Relaxed surfaces of Tl2TiF6 (P63mc)

Miller indices refer to the conventional cell with roughly a = 6.0 Å, c = 9.7 Å. A slab's termination, or an adsorbate's site, needn't be the most stable one. Unless it was free, the lattice is the bulk crystal's, which may come from another functional.

A (10-11) slab (36 F, 6 Ti and 12 Tl atoms), relaxed in r2SCAN with the first 20 atoms held:
54
Lattice="6.0195 0 0 3.0098 10.934 0 0 0 28.2034" pbc="T T F"
Tl 6.02 4.655 11.689
Tl 3.01 1.46 11.932
F 4.704 7.364 12.294
F 7.335 7.364 12.294
F 6.02 1.845 12.391
Tl 3.01 9.707 12.452
F 6.02 9.622 12.598
Ti 6.02 7.973 13.488
F 1.358 3.367 14.051
F 4.661 3.367 14.051
Tl 3.01 5.684 14.224
Ti 6.02 2.091 14.252
F 6.02 6.278 14.297
F 1.315 0.759 14.393
F 4.704 0.759 14.393
F 4.661 8.5 14.666
F 7.378 8.5 14.666
F 6.02 2.245 16.119
Tl 3.01 2.169 16.271
Tl 3.01 9.908 16.515
Tl 6.02 3.733 7.741
F 3.01 4.175 7.713
F 4.379 9.756 7.749
F 7.66 9.756 7.749
Tl 3.01 1.058 8.021
F 6.02 1.09 7.978
Ti 3.01 10.326 8.846
F 1.602 5.766 9.338
F 4.417 5.766 9.338
Ti 3.01 4.582 9.533
F 1.692 3.194 9.717
F 4.328 3.194 9.717
Tl 6.02 8.144 9.719
F 3.01 8.735 9.797
F 1.361 0.038 10.024
F 4.658 0.038 10.024
F 3.01 4.711 11.394
F 1.67 4.816 16.934
F 4.35 4.816 16.934
F 6.02 10.382 16.948
F 3.01 7.063 17.042
Tl 6.02 7.295 17.138
Ti 3.01 5.466 18.083
F 1.679 0.965 18.611
F 4.34 0.965 18.611
Tl 6.02 3.159 18.706
F 4.671 9.246 18.837
F 7.368 9.246 18.837
Ti 6.02 10.616 18.85
F 3.01 3.85 18.963
F 4.317 6.216 19.195
F 7.722 6.216 19.195
Tl 3.01 8.227 20.494
F 6.02 10.637 20.648

A (11-20) slab (48 F, 8 Ti and 16 Tl atoms), relaxed in r2SCAN:
72
Lattice="9.6113 0 0 0 10.4261 0 0 0 26.4458" pbc="T T F"
F 2.219 4.192 7.449
F 7.025 6.234 7.449
F 0.053 2.519 7.6
F 4.859 7.908 7.6
Tl 7.225 3.785 8.552
Tl 2.419 6.641 8.552
Ti 1.267 3.326 8.738
Ti 6.073 7.1 8.738
F 2.341 1.809 8.807
F 7.146 8.617 8.807
F 0.072 4.805 8.897
F 4.877 5.621 8.897
Tl 9.326 0.042 8.967
Tl 4.521 10.384 8.967
F 2.296 4.211 10.09
F 7.101 6.215 10.09
F 7.198 1.009 10.216
F 0.284 2.55 10.193
F 5.09 7.877 10.193
F 2.393 9.417 10.216
F 5.059 2.538 10.343
F 0.253 7.888 10.343
F 5.127 0.257 11.615
Ti 6.22 1.801 11.618
F 7.222 3.376 11.556
F 2.416 7.05 11.556
Ti 1.414 8.625 11.618
F 0.321 10.169 11.615
Tl 9.357 5.173 11.678
Tl 4.551 5.253 11.678
Tl 2.404 1.775 11.76
Tl 7.209 8.651 11.76
F 7.282 1.023 12.936
F 2.476 9.403 12.936
F 5.147 2.53 12.968
F 0.341 7.896 12.968
F 0.341 2.683 13.478
F 2.476 4.19 13.51
F 7.282 6.236 13.51
F 5.147 7.743 13.478
Tl 7.209 3.438 14.686
Tl 2.404 6.988 14.686
Tl 4.551 0.04 14.768
Ti 1.414 3.412 14.828
F 0.321 4.956 14.83
F 5.127 5.47 14.83
Ti 6.22 7.014 14.828
Tl 9.357 10.386 14.768
F 2.416 1.837 14.89
F 7.222 8.589 14.89
F 0.253 2.675 16.103
F 5.059 7.752 16.103
F 2.393 4.204 16.23
F 7.198 6.222 16.23
F 5.09 2.664 16.253
F 0.284 7.763 16.253
F 7.101 1.002 16.356
F 2.296 9.424 16.356
F 4.877 0.408 17.549
Tl 4.521 5.171 17.479
Tl 9.326 5.255 17.479
F 0.072 10.018 17.549
F 7.146 3.404 17.639
F 2.341 7.022 17.639
Ti 6.073 1.887 17.708
Ti 1.267 8.539 17.708
Tl 2.419 1.428 17.893
Tl 7.225 8.999 17.893
F 4.859 2.695 18.846
F 0.053 7.732 18.846
F 7.025 1.021 18.997
F 2.219 9.405 18.997

A (0001) slab (24 F, 4 Ti and 8 Tl atoms), relaxed in r2SCAN with the first 18 atoms held:
36
Lattice="6.0195 0 0 -3.0098 5.2131 0 0 0 31.8092" pbc="T T F"
Tl 0 0 12.156
F -1.315 2.716 12.713
F 1.315 2.716 12.713
F 0 4.994 12.713
Ti 0 3.475 13.817
Tl 3.01 1.738 14.848
F 0 1.907 14.842
F -1.358 4.26 14.842
F 1.358 4.26 14.842
Tl 0 0 16.961
F 3.01 0.219 17.518
F 1.695 2.497 17.518
F 4.325 2.497 17.518
Ti 3.01 1.738 18.622
F 1.652 0.954 19.648
F 4.368 0.954 19.648
F 3.01 3.306 19.648
Tl 0 3.475 19.654
Tl 0 0 7.711
F 3.01 0.196 7.819
F 1.675 2.508 7.819
F 4.345 2.508 7.819
Ti 3.01 1.738 8.854
F 1.643 0.949 9.911
F 4.376 0.949 9.911
F 3.01 3.316 9.911
Tl 0 3.475 10.18
Tl 0 0 21.922
F -1.322 2.712 22.237
F 1.322 2.712 22.237
F 0 5.002 22.237
Ti 0 3.475 23.37
Tl 3.01 1.738 24.334
F 0 1.915 24.361
F -1.351 4.255 24.361
F 1.351 4.255 24.361
